Relaxed surfaces of PdSe (P42/m)

Miller indices refer to the conventional cell with roughly a = 6.8 Å, c = 7.0 Å. A slab's termination, or an adsorbate's site, needn't be the most stable one. Unless it was free, the lattice is the bulk crystal's, which may come from another functional.

A (210) slab with N added as an adsorbate (1 N, 48 Pd and 48 Se atoms), relaxed in RPBE with the first 59 atoms held:
97
Lattice="14.1238 0 0 0 15.4641 0 0 0 23.5584" pbc="T T F"
Se 4.599 7.362 5.92
Se 9.524 7.362 5.92
Se 2.214 7.311 5.995
Se 11.909 7.311 5.995
Se 1.744 14.128 6.212
Se 12.38 14.128 6.212
Se 5.184 14.247 6.381
Se 8.94 14.247 6.381
Pd 3.492 5.524 7.23
Pd 10.632 5.524 7.23
Pd 0 12.572 7.245
Pd 3.416 0.148 7.478
Pd 10.708 0.148 7.478
Pd 1.941 9.183 7.548
Pd 4.889 9.211 7.488
Pd 9.235 9.211 7.488
Pd 12.183 9.183 7.548
Pd 3.515 12.742 7.472
Pd 10.609 12.742 7.472
Pd 0 15.289 7.715
Pd 7.062 14.995 7.899
Pd 7.062 2.472 8.299
Se 5.383 4.352 8.341
Se 8.741 4.352 8.341
Pd 0 2.584 8.467
Se 1.683 4.426 8.495
Se 12.44 4.426 8.495
Se 1.821 11.355 8.71
Se 5.14 11.351 8.694
Se 8.984 11.351 8.694
Se 12.302 11.355 8.71
Pd 7.062 6.113 8.875
Se 5.194 0.847 9.02
Se 8.93 0.847 9.02
Pd 0 6.18 9.047
Se 1.791 0.922 9.165
Se 12.332 0.922 9.165
Se 5.468 7.899 9.495
Se 8.656 7.899 9.495
Se 1.598 7.947 9.679
Se 12.526 7.947 9.679
Pd 7.062 12.553 9.794
Pd 0 12.497 10.09
Pd 3.503 14.861 10.419
Pd 10.621 14.861 10.419
Pd 5.007 3.065 10.466
Pd 9.117 3.065 10.466
Pd 3.531 10.825 10.529
Pd 10.593 10.825 10.529
Pd 2.055 3.121 10.593
Pd 12.069 3.121 10.593
Pd 3.559 6.789 10.639
Pd 10.564 6.789 10.639
Pd 7.062 9.153 10.968
Pd 0 9.096 11.264
Se 5.464 13.703 11.38
Se 8.66 13.703 11.38
Se 1.594 13.751 11.564
Se 12.529 13.751 11.564
Se 5.277 5.251 11.887
Se 8.85 5.253 11.887
Pd 7.059 0.012 11.978
Se 1.869 5.32 12.034
Se 12.245 5.328 12.038
Pd 0.001 0.078 12.153
Se 1.941 10.28 12.386
Se 5.225 10.271 12.362
Se 8.879 10.292 12.354
Se 12.202 10.296 12.362
Se 5.361 1.743 12.566
Se 8.744 1.752 12.562
Pd 7.054 3.58 12.59
Se 1.691 1.819 12.72
Se 12.446 1.827 12.716
Pd 0.005 3.696 12.752
Pd 14.119 6.624 13.159
Pd 7.072 6.321 13.365
Pd 5.221 12.494 13.502
Pd 8.987 12.467 13.514
Pd 3.648 5.988 13.58
Pd 10.468 6.029 13.581
Pd 3.549 8.83 13.558
Pd 10.58 8.9 13.584
Pd 11.945 12.435 13.57
Pd 2.094 12.481 13.577
Pd 10.552 0.666 13.838
Pd 7.047 9.038 13.803
Pd 3.573 0.55 13.886
Se 1.875 7.357 14.676
Se 12.242 7.389 14.677
Se 5.326 7.472 14.852
Se 8.807 7.524 14.852
Se 5.076 14.398 15.022
Se 9.273 14.34 15.067
Se 11.656 14.285 15.137
Se 2.192 14.364 15.116
N 3.667 13.45 15.846

A (001) slab (32 Pd and 32 Se atoms), relaxed in r2SCAN+rVV10:
64
Lattice="6.7565 0 0 0 13.513 0 0 0 28.1431" pbc="T T F"
Pd 3.097 10.228 8.322
Pd 5.754 9.526 8.418
Se 4.867 1.656 8.601
Se 1.578 2.042 8.637
Se 4.132 7.784 8.58
Se 4.997 11.868 8.618
Pd 3.052 13.454 8.585
Se 5.121 4.713 8.718
Pd 6.408 6.813 8.986
Se 1.212 8.669 9.034
Pd 0.021 0.188 9.138
Se 1.499 5.134 9.055
Se 1.513 11.778 9.433
Pd 6.745 3.436 10.167
Pd 3.269 1.976 10.466
Pd 3.463 5.05 10.53
Pd 3.067 8.449 10.713
Pd 0.099 10.006 10.847
Pd 3.607 11.726 10.798
Se 1.32 2.241 11.934
Se 5.486 4.748 11.945
Pd 0.058 0.13 12.237
Pd 6.751 6.844 12.292
Se 5.567 11.529 12.266
Se 4.717 1.432 12.408
Se 2.118 5.623 12.443
Se 4.761 8.258 12.481
Se 1.412 8.835 12.514
Se 2.122 12.3 12.626
Pd 5.105 3.31 13.936
Pd 1.714 3.72 13.872
Pd 3.445 6.926 14.048
Pd 3.445 0.17 14.095
Pd 5.105 10.067 14.208
Pd 1.714 10.477 14.272
Se 2.122 5.543 15.517
Se 1.412 2.078 15.629
Se 4.761 1.501 15.662
Se 4.717 8.188 15.736
Se 2.118 12.379 15.7
Pd 6.751 0.088 15.851
Se 5.567 4.772 15.877
Pd 0.058 6.886 15.906
Se 1.32 8.997 16.209
Se 5.486 11.504 16.198
Pd 0.099 3.249 17.296
Pd 3.607 4.97 17.345
Pd 3.067 1.692 17.43
Pd 3.463 11.806 17.613
Pd 3.269 8.732 17.677
Pd 6.745 10.192 17.976
Se 1.513 5.021 18.71
Pd 0.021 6.944 19.006
Se 1.212 1.912 19.109
Se 1.499 11.89 19.088
Pd 6.408 0.057 19.157
Se 5.121 11.469 19.425
Se 4.997 5.112 19.525
Se 4.867 8.412 19.543
Se 1.578 8.799 19.506
Se 4.132 1.028 19.563
Pd 3.052 6.698 19.558
Pd 5.754 2.769 19.725
Pd 3.097 3.472 19.821

A (201) slab (32 Pd and 32 Se atoms), relaxed in r2SCAN+rVV10 with the first 23 atoms held:
64
Lattice="6.7565 0 0 0 15.422 0 0 0 26.1489" pbc="T T F"
Pd 4.996 10.89 10.847
Se 1.31 8.726 11.006
Se 2.077 1.267 11.139
Pd 0 4.829 11.417
Se 5.446 0.675 11.703
Se 4.68 8.646 11.82
Pd 0 14.097 12.176
Se 2.077 4.127 12.532
Se 1.31 12.097 12.649
Pd 0 7.944 12.935
Se 4.68 11.506 13.214
Se 5.446 4.047 13.346
Pd 1.76 1.883 13.505
Pd 3.168 13.388 13.631
Pd 3.378 9.502 13.695
Pd 3.589 5.615 13.758
Pd 4.996 1.699 13.884
Se 1.31 14.957 14.043
Se 2.077 7.498 14.176
Pd 0 11.06 14.454
Se 5.446 6.906 14.74
Se 4.68 14.877 14.857
Pd 0 4.906 15.213
Se 4.985 14.358 7.156
Se 5.384 6.866 7.361
Se 1.075 1.405 7.686
Pd 3.605 12.436 7.751
Pd 3.235 0.359 7.915
Pd 5.203 4.583 8.032
Pd 3.745 8.526 8.149
Se 2.256 10.409 8.161
Se 5.524 10.058 8.608
Pd 0.137 14.335 8.572
Se 4.608 2.232 8.688
Pd 1.035 3.672 8.823
Pd 6.753 7.966 9.06
Se 2.189 13.332 9.491
Se 1.273 5.942 9.568
Pd 6.681 1.465 9.839
Se 4.649 5.254 10.254
Se 5.503 13.219 10.303
Pd 3.298 3.254 10.536
Pd 1.89 11.083 10.484
Pd 3.159 7.159 10.577
Pd 3.641 14.792 10.727
Se 2.041 10.322 15.628
Se 1.371 2.907 15.716
Pd 6.715 14.147 15.95
Se 4.675 2.286 16.313
Se 5.36 10.306 16.29
Pd 1.469 8.057 16.54
Pd 3.441 0.234 16.786
Pd 3.183 4.321 16.792
Pd 3.583 11.91 16.805
Pd 5.279 7.94 16.949
Pd 0.051 1.391 17.124
Se 1.197 5.684 17.262
Se 1.94 13.72 17.281
Pd 5.931 4.054 17.603
Se 5.425 13.194 17.833
Se 4.534 5.901 18.05
Pd 6.491 11.046 18.217
Se 1.799 0.407 18.543
Se 0.301 8.739 18.59

A (100) slab (16 Pd and 16 Se atoms), relaxed in r2SCAN+rVV10 with the first 11 atoms held:
32
Lattice="6.7565 0 0 0 6.9316 0 0 0 27.4761" pbc="T T F"
Pd 1.76 0 12.068
Pd 0 3.466 12.278
Pd 4.996 0 12.489
Se 1.31 1.875 13.58
Se 1.31 5.056 13.58
Pd 3.168 3.466 13.897
Se 4.68 1.591 14.346
Se 4.68 5.341 14.346
Pd 3.378 0 15.657
Pd 0 1.733 15.657
Pd 0 5.199 15.657
Se 4.597 1.75 7.604
Se 4.597 5.182 7.604
Pd 3.049 3.466 8.229
Pd 3.296 0 8.731
Pd 6.537 1.998 9
Pd 6.537 4.934 9
Se 1.972 1.634 10.106
Se 1.972 5.298 10.106
Pd 3.479 3.466 10.862
Se 5.338 1.895 11.087
Se 5.338 5.037 11.087
Se 2.078 1.606 16.967
Se 2.078 5.325 16.967
Pd 3.587 3.466 17.316
Se 5.389 1.835 17.699
Se 5.389 5.096 17.699
Pd 1.757 0 18.802
Pd 6.617 3.466 19.04
Pd 5.894 0 19.297
Se 0.699 1.596 20.358
Se 0.699 5.335 20.358

A (311) slab (48 Pd and 48 Se atoms), relaxed in r2SCAN+rVV10 with the first 41 atoms held:
96
Lattice="9.6797 0 0 4.4685 16.0103 0 0 0 28.1484" pbc="T T F"
Se 5.274 0.267 11.492
Se 6.974 7.778 11.732
Pd 11.914 10.856 11.734
Se 7.175 13.935 11.736
Se 4.405 5.436 11.976
Pd 4.739 13.869 12.117
Pd 1.241 1.755 12.244
Pd 5.945 9.895 12.414
Se 12.021 14.264 12.429
Se 9.251 5.765 12.669
Pd 7.322 0.658 12.755
Se 9.86 11.562 12.841
Se 7.091 3.062 13.081
Pd 3.488 7.432 13.096
Pd 8.191 15.572 13.265
Pd 4.693 3.457 13.393
Se 5.027 11.891 13.534
Se 2.257 3.392 13.773
Pd 7.198 6.47 13.776
Se 12.138 9.549 13.778
Se 9.369 1.049 14.018
Pd 9.703 9.483 14.158
Pd 10.673 13.379 14.286
Pd 10.908 5.508 14.456
Se 7.305 9.878 14.471
Se 4.535 1.379 14.71
Pd 7.074 12.282 14.797
Se 5.144 7.175 14.883
Pd 8.451 3.046 15.138
Se 6.843 14.686 15.123
Pd 3.475 11.186 15.307
Pd 4.445 15.081 15.435
Se 9.991 7.505 15.575
Pd 2.482 2.084 15.818
Se 7.422 5.162 15.82
Se 11.69 15.016 15.815
Se 9.121 12.673 16.06
Pd 4.987 5.097 16.2
Pd 5.957 8.992 16.328
Pd 6.192 1.122 16.497
Se 2.589 5.492 16.512
Se 5.395 8.009 7.67
Se 7.276 6.743 8.316
Se 9.01 14.447 8.608
Pd 7.254 9.211 8.702
Pd 9.34 12.091 8.911
Se 6.832 11.615 8.964
Se 10.112 4.195 9.45
Se 6.603 3.317 9.557
Pd 3.919 7.872 9.562
Se 11.76 12.27 9.63
Pd 4.59 12.258 9.713
Pd 6.942 15.146 9.685
Se 9.183 9.812 9.986
Se 2.22 2.569 10.111
Pd 8.022 1.421 10.275
Pd 6.168 5.872 10.322
Pd 10.713 14.359 10.375
Pd 2.468 4.996 10.589
Se 4.268 10.045 10.644
Se 4.813 15.971 10.73
Pd 4.604 2.514 10.763
Se 2.103 7.364 11.072
Pd 8.429 3.982 11.195
Pd 8.019 11.66 11.18
Pd 9.416 7.851 11.422
Se 4.439 12.957 16.737
Se 10.107 2.854 16.921
Pd 2.417 7.879 16.932
Se 11.698 10.362 17.118
Pd 9.253 10.557 17.249
Pd 8.089 14.546 17.242
Pd 8.48 6.783 17.375
Se 5.047 3.117 17.674
Se 2.56 0.623 17.879
Pd 9.778 0.633 17.87
Se 6.847 10.609 17.915
Pd 12.34 14.154 17.965
Se 4.583 7.903 18.152
Pd 10.766 4.81 18.367
Se 7.546 1.179 18.602
Pd 10.213 15.565 18.629
Se 9.215 8.645 18.809
Pd 10.853 11.947 18.831
Pd 7.107 3.575 18.882
Pd 4.951 5.512 18.949
Pd 4.952 11.869 18.932
Pd 3.236 9.636 19.148
Se 7.35 6.023 19.416
Se 9.135 13.609 19.414
Pd 11.174 7.445 19.472
Pd 7.09 9.225 19.851
Se 2.785 5.546 20.021
Se 12.74 12.912 20.016
Se 9.096 4.452 20.106
Se 5.03 10.155 20.715
